Relaxed structures from a DFT study of SiH2Br adsorbed on Si-terminated TaSi2(10-12)

They can include metastable forms and reference structures, such as a clean host or a free molecule. Learned potentials proposed many of the starting structures, and made any amorphous part.

A slab (BrH2Si61Ta27), relaxed in rev-vdW-DF2 with the first 45 atoms held:
91
Lattice="14.3049 0 0 -4.6427 10.6756 0 0 0 25" pbc="T T F"
Si 10.787 1.638 6
Si 6.519 2.264 6.038
Si -0.298 5.197 6
Si 9.74 5.822 6.038
Si 2.923 8.755 6
Si -1.344 9.381 6.038
Si 13.721 0.529 6.488
Si 2.636 4.087 6.488
Si 5.857 7.646 6.488
Ta 8.317 0.564 6.88
Si 4.068 1.101 6.86
Ta 11.538 4.123 6.88
Si 7.289 4.66 6.86
Ta 0.454 7.681 6.88
Si 10.509 8.218 6.86
Ta 0.257 3.004 7.31
Ta 3.478 6.563 7.31
Ta 6.698 10.121 7.31
Ta 1.67 0.107 7.74
Ta 4.891 3.665 7.74
Ta 8.112 7.224 7.74
Si 9.069 3.049 7.759
Si -2.015 6.607 7.759
Si 1.205 10.166 7.759
Si 12.182 1.921 8.132
Si 1.098 5.48 8.132
Si 4.319 9.038 8.132
Si 6.761 2.045 8.581
Si 2.493 2.671 8.62
Si 9.981 5.604 8.581
Si 5.714 6.229 8.62
Si -1.103 9.162 8.581
Si 8.935 9.788 8.62
Si 9.695 0.936 9.069
Si -1.389 4.494 9.069
Si 1.831 8.053 9.069
Si 0.042 1.508 9.442
Si 3.263 5.067 9.442
Si 6.483 8.625 9.442
Ta 4.291 0.971 9.461
Ta 7.512 4.53 9.461
Ta 10.733 8.088 9.461
Ta 10.536 3.411 9.891
Ta -0.548 6.97 9.891
Ta 2.672 10.528 9.891
Ta 11.948 0.523 10.302
Si 5.042 3.445 10.316
Ta 0.868 4.074 10.308
Si 8.252 6.994 10.298
Ta 4.081 7.634 10.306
Si -2.802 10.578 10.331
Si 8.176 2.33 10.689
Si 11.399 5.878 10.696
Si 0.309 9.444 10.742
Si 12.777 3.077 11.176
Si 1.689 6.644 11.17
Si 9.134 9.571 11.2
Si 4.919 10.194 11.157
Si 2.693 2.426 11.254
Si 5.917 6.016 11.258
Si -2.199 8.46 11.644
Si 5.664 1.358 11.701
Si 8.866 4.919 11.715
Ta 0.277 1.41 12.032
Ta 3.491 4.97 12.028
Ta 6.735 8.522 12.019
Si 10.405 1.923 12.203
Si -0.674 5.482 12.225
Si 2.555 9.032 12.19
Ta 9.743 7.363 12.348
Ta 6.549 3.791 12.39
Ta 3.331 0.21 12.544
Ta 7.94 0.919 12.825
Ta 11.127 4.463 12.84
Si 4.357 7.4 12.946
Si 12.195 0.261 12.952
Si 1.105 3.799 12.963
Ta 0.048 8.061 12.959
Si 4.17 2.73 13.195
Si 7.365 6.229 13.24
Si -3.778 9.803 13.233
Si 12.725 2.62 13.585
Si 8.872 3.316 13.622
Si 1.662 6.149 13.57
Si -2.326 6.844 13.579
Si 4.949 9.791 13.565
Si 1.128 10.479 13.613
H 3.318 0.224 14.443
Si -1.69 9.194 14.526
H -0.043 8.586 14.774
Br -2.024 9.307 16.745

A slab (BrH2Si61Ta27), relaxed in rev-vdW-DF2 with the first 45 atoms held:
91
Lattice="14.3049 0 0 -4.6427 10.6756 0 0 0 25" pbc="T T F"
Si 10.787 1.638 6
Si 6.519 2.264 6.038
Si -0.298 5.197 6
Si 9.74 5.822 6.038
Si 2.923 8.755 6
Si -1.344 9.381 6.038
Si 13.721 0.529 6.488
Si 2.636 4.087 6.488
Si 5.857 7.646 6.488
Ta 8.317 0.564 6.88
Si 4.068 1.101 6.86
Ta 11.538 4.123 6.88
Si 7.289 4.66 6.86
Ta 0.454 7.681 6.88
Si 10.509 8.218 6.86
Ta 0.257 3.004 7.31
Ta 3.478 6.563 7.31
Ta 6.698 10.121 7.31
Ta 1.67 0.107 7.74
Ta 4.891 3.665 7.74
Ta 8.112 7.224 7.74
Si 9.069 3.049 7.759
Si -2.015 6.607 7.759
Si 1.205 10.166 7.759
Si 12.182 1.921 8.132
Si 1.098 5.48 8.132
Si 4.319 9.038 8.132
Si 6.761 2.045 8.581
Si 2.493 2.671 8.62
Si 9.981 5.604 8.581
Si 5.714 6.229 8.62
Si -1.103 9.162 8.581
Si 8.935 9.788 8.62
Si 9.695 0.936 9.069
Si -1.389 4.494 9.069
Si 1.831 8.053 9.069
Si 0.042 1.508 9.442
Si 3.263 5.067 9.442
Si 6.483 8.625 9.442
Ta 4.291 0.971 9.461
Ta 7.512 4.53 9.461
Ta 10.733 8.088 9.461
Ta 10.536 3.411 9.891
Ta -0.548 6.97 9.891
Ta 2.672 10.528 9.891
Ta 11.956 0.509 10.297
Si 5.044 3.442 10.31
Ta 0.863 4.069 10.298
Si 8.275 7.005 10.329
Ta 4.083 7.634 10.299
Si -2.808 10.569 10.312
Si 8.179 2.326 10.694
Si 11.394 5.888 10.703
Si 0.314 9.441 10.694
Si 12.767 3.089 11.174
Si 5.916 6.004 11.217
Si 1.694 6.641 11.168
Si 4.908 10.204 11.174
Si 2.703 2.459 11.257
Si 9.135 9.559 11.313
Si 5.656 1.365 11.712
Si 8.862 4.921 11.726
Si -2.241 8.469 11.755
Ta 0.271 1.435 12.009
Ta 3.508 4.967 12.021
Ta 6.706 8.525 12.016
Si 10.392 1.923 12.2
Si -0.666 5.468 12.183
Si 2.543 9.04 12.205
Ta 3.349 0.231 12.378
Ta 6.542 3.785 12.385
Ta 9.752 7.319 12.468
Ta 7.915 0.917 12.839
Ta 11.135 4.461 12.838
Ta 0.046 8.031 12.835
Si 12.171 0.263 12.939
Si 1.137 3.818 12.946
Si 4.344 7.386 12.943
Si 4.148 2.665 13.243
Si 7.275 6.221 13.234
Si -3.647 9.94 13.255
Si 12.754 2.634 13.579
Si 8.869 3.308 13.621
Si 1.683 6.204 13.567
Si -2.159 6.803 13.614
Si 4.893 9.758 13.58
Si 1.012 10.426 13.609
H 9.284 7.242 14.403
Si 9.91 8.596 14.991
H -3.413 8.136 16.009
Br 8.126 9.35 16.158

A slab (BrH2Si61Ta27), relaxed in rev-vdW-DF2 with the first 45 atoms held:
91
Lattice="14.3049 0 0 -4.6427 10.6756 0 0 0 25" pbc="T T F"
Si 10.787 1.638 6
Si 6.519 2.264 6.038
Si -0.298 5.197 6
Si 9.74 5.822 6.038
Si 2.923 8.755 6
Si -1.344 9.381 6.038
Si 13.721 0.529 6.488
Si 2.636 4.087 6.488
Si 5.857 7.646 6.488
Ta 8.317 0.564 6.88
Si 4.068 1.101 6.86
Ta 11.538 4.123 6.88
Si 7.289 4.66 6.86
Ta 0.454 7.681 6.88
Si 10.509 8.218 6.86
Ta 0.257 3.004 7.31
Ta 3.478 6.563 7.31
Ta 6.698 10.121 7.31
Ta 1.67 0.107 7.74
Ta 4.891 3.665 7.74
Ta 8.112 7.224 7.74
Si 9.069 3.049 7.759
Si -2.015 6.607 7.759
Si 1.205 10.166 7.759
Si 12.182 1.921 8.132
Si 1.098 5.48 8.132
Si 4.319 9.038 8.132
Si 6.761 2.045 8.581
Si 2.493 2.671 8.62
Si 9.981 5.604 8.581
Si 5.714 6.229 8.62
Si -1.103 9.162 8.581
Si 8.935 9.788 8.62
Si 9.695 0.936 9.069
Si -1.389 4.494 9.069
Si 1.831 8.053 9.069
Si 0.042 1.508 9.442
Si 3.263 5.067 9.442
Si 6.483 8.625 9.442
Ta 4.291 0.971 9.461
Ta 7.512 4.53 9.461
Ta 10.733 8.088 9.461
Ta 10.536 3.411 9.891
Ta -0.548 6.97 9.891
Ta 2.672 10.528 9.891
Ta 11.956 0.508 10.303
Si 5.045 3.442 10.31
Ta 0.863 4.069 10.297
Si 8.273 7.004 10.329
Ta 4.082 7.634 10.298
Si -2.806 10.57 10.312
Si 8.179 2.326 10.695
Si 11.396 5.89 10.703
Si 0.314 9.441 10.693
Si 12.765 3.091 11.173
Si 5.916 6.005 11.218
Si 1.694 6.641 11.169
Si 4.909 10.205 11.178
Si 2.705 2.459 11.256
Si 9.141 9.56 11.302
Si 5.655 1.364 11.713
Si 8.862 4.92 11.725
Si -2.241 8.47 11.763
Ta 0.273 1.442 12.005
Ta 3.509 4.967 12.021
Ta 6.709 8.523 12.022
Si 10.393 1.923 12.204
Si -0.661 5.467 12.178
Si 2.542 9.04 12.202
Ta 3.348 0.23 12.38
Ta 6.542 3.785 12.384
Ta 9.754 7.316 12.457
Ta 7.914 0.917 12.84
Ta 11.135 4.463 12.84
Ta 0.049 8.03 12.834
Si 12.188 0.266 12.943
Si 1.135 3.823 12.944
Si 4.344 7.378 12.942
Si 4.147 2.665 13.243
Si 7.279 6.219 13.233
Si -3.661 9.946 13.247
Si 12.755 2.637 13.579
Si 8.87 3.308 13.621
Si 1.681 6.202 13.57
Si -2.15 6.793 13.613
Si 4.867 9.736 13.581
Si 1.01 10.425 13.61
H 9.292 7.244 14.39
Si 9.708 8.688 14.947
H 8.423 9.13 15.558
Br -3.212 8.181 16.642

A slab (BrH2Si61Ta27), relaxed in rev-vdW-DF2 with the first 45 atoms held:
91
Lattice="14.3049 0 0 -4.6427 10.6756 0 0 0 25" pbc="T T F"
Si 10.787 1.638 6
Si 6.519 2.264 6.038
Si -0.298 5.197 6
Si 9.74 5.822 6.038
Si 2.923 8.755 6
Si -1.344 9.381 6.038
Si 13.721 0.529 6.488
Si 2.636 4.087 6.488
Si 5.857 7.646 6.488
Ta 8.317 0.564 6.88
Si 4.068 1.101 6.86
Ta 11.538 4.123 6.88
Si 7.289 4.66 6.86
Ta 0.454 7.681 6.88
Si 10.509 8.218 6.86
Ta 0.257 3.004 7.31
Ta 3.478 6.563 7.31
Ta 6.698 10.121 7.31
Ta 1.67 0.107 7.74
Ta 4.891 3.665 7.74
Ta 8.112 7.224 7.74
Si 9.069 3.049 7.759
Si -2.015 6.607 7.759
Si 1.205 10.166 7.759
Si 12.182 1.921 8.132
Si 1.098 5.48 8.132
Si 4.319 9.038 8.132
Si 6.761 2.045 8.581
Si 2.493 2.671 8.62
Si 9.981 5.604 8.581
Si 5.714 6.229 8.62
Si -1.103 9.162 8.581
Si 8.935 9.788 8.62
Si 9.695 0.936 9.069
Si -1.389 4.494 9.069
Si 1.831 8.053 9.069
Si 0.042 1.508 9.442
Si 3.263 5.067 9.442
Si 6.483 8.625 9.442
Ta 4.291 0.971 9.461
Ta 7.512 4.53 9.461
Ta 10.733 8.088 9.461
Ta 10.536 3.411 9.891
Ta -0.548 6.97 9.891
Ta 2.672 10.528 9.891
Ta 11.951 0.51 10.305
Si 5.04 3.436 10.311
Ta 0.866 4.072 10.301
Si 8.283 7.009 10.335
Ta 4.082 7.636 10.297
Si -2.821 10.559 10.316
Si 8.178 2.326 10.7
Si 11.386 5.892 10.722
Si 0.31 9.444 10.689
Si 12.786 3.066 11.16
Si 5.912 6.003 11.192
Si 1.698 6.639 11.164
Si 4.91 10.197 11.175
Si 2.701 2.454 11.261
Si 9.139 9.546 11.254
Si 5.641 1.357 11.718
Si 8.848 4.927 11.699
Si -2.225 8.47 11.718
Ta 0.282 1.405 12.028
Ta 3.504 4.962 12.022
Ta 6.71 8.524 12.024
Si 10.43 1.896 12.205
Si -0.665 5.455 12.177
Si 2.54 9.037 12.202
Ta 3.322 0.223 12.395
Ta 6.528 3.794 12.39
Ta 9.767 7.325 12.517
Ta 7.904 0.89 12.84
Ta 0.068 8.037 12.826
Si 1.134 3.831 12.945
Ta 11.104 4.486 12.872
Si 4.35 7.368 12.937
Si 12.22 0.242 12.96
Si 4.144 2.666 13.248
Si 7.2 6.245 13.223
Si -3.72 9.827 13.226
Si 8.842 3.232 13.528
Si 12.751 2.641 13.569
Si 1.708 6.222 13.57
Si -2.085 6.861 13.601
Si 4.868 9.729 13.581
Si 1.004 10.428 13.622
H 9.534 7.299 14.439
Si 9.887 5.741 14.839
H 8.604 5.471 15.568
Br 11.246 6.255 16.621

A slab (BrH2Si61Ta27), relaxed in rev-vdW-DF2 with the first 45 atoms held:
91
Lattice="14.3049 0 0 -4.6427 10.6756 0 0 0 25" pbc="T T F"
Si 10.787 1.638 6
Si 6.519 2.264 6.038
Si -0.298 5.197 6
Si 9.74 5.822 6.038
Si 2.923 8.755 6
Si -1.344 9.381 6.038
Si 13.721 0.529 6.488
Si 2.636 4.087 6.488
Si 5.857 7.646 6.488
Ta 8.317 0.564 6.88
Si 4.068 1.101 6.86
Ta 11.538 4.123 6.88
Si 7.289 4.66 6.86
Ta 0.454 7.681 6.88
Si 10.509 8.218 6.86
Ta 0.257 3.004 7.31
Ta 3.478 6.563 7.31
Ta 6.698 10.121 7.31
Ta 1.67 0.107 7.74
Ta 4.891 3.665 7.74
Ta 8.112 7.224 7.74
Si 9.069 3.049 7.759
Si -2.015 6.607 7.759
Si 1.205 10.166 7.759
Si 12.182 1.921 8.132
Si 1.098 5.48 8.132
Si 4.319 9.038 8.132
Si 6.761 2.045 8.581
Si 2.493 2.671 8.62
Si 9.981 5.604 8.581
Si 5.714 6.229 8.62
Si -1.103 9.162 8.581
Si 8.935 9.788 8.62
Si 9.695 0.936 9.069
Si -1.389 4.494 9.069
Si 1.831 8.053 9.069
Si 0.042 1.508 9.442
Si 3.263 5.067 9.442
Si 6.483 8.625 9.442
Ta 4.291 0.971 9.461
Ta 7.512 4.53 9.461
Ta 10.733 8.088 9.461
Ta 10.536 3.411 9.891
Ta -0.548 6.97 9.891
Ta 2.672 10.528 9.891
Ta 11.943 0.506 10.296
Si 5.06 3.449 10.311
Ta 0.876 4.069 10.339
Si 8.261 7 10.305
Ta 4.084 7.622 10.294
Si -2.826 10.57 10.338
Si 8.174 2.322 10.696
Si 11.404 5.875 10.691
Si 0.319 9.444 10.703
Si 2.777 2.475 11.191
Si 12.792 3.075 11.186
Si 1.676 6.647 11.184
Si 9.122 9.562 11.25
Si 4.908 10.182 11.161
Si 5.935 6.018 11.255
Si 8.867 4.91 11.708
Si -2.192 8.454 11.693
Si 5.626 1.34 11.754
Ta 3.517 5.01 11.992
Ta 6.721 8.515 12.024
Ta 0.293 1.387 12.174
Si 10.389 1.925 12.185
Si -0.7 5.475 12.207
Si 2.541 9.04 12.197
Ta 6.556 3.784 12.394
Ta 9.766 7.318 12.365
Ta 3.282 0.231 12.462
Ta 7.904 0.909 12.836
Ta 11.124 4.466 12.838
Ta 0.06 8.023 12.841
Si 12.156 0.264 12.94
Si 4.338 7.402 12.935
Si 1.172 3.954 12.98
Si 4.179 2.812 13.241
Si 7.37 6.216 13.246
Si -3.756 9.643 13.235
Si 12.691 2.618 13.603
Si 8.866 3.302 13.613
Si 1.747 6.264 13.616
Si -2.209 6.853 13.618
Si 4.913 9.777 13.566
Si 1.025 10.389 13.634
H 0.478 1.193 14.018
Si 2.086 1.893 14.088
H 2.72 0.258 14.274
Br 1.804 2.125 16.311
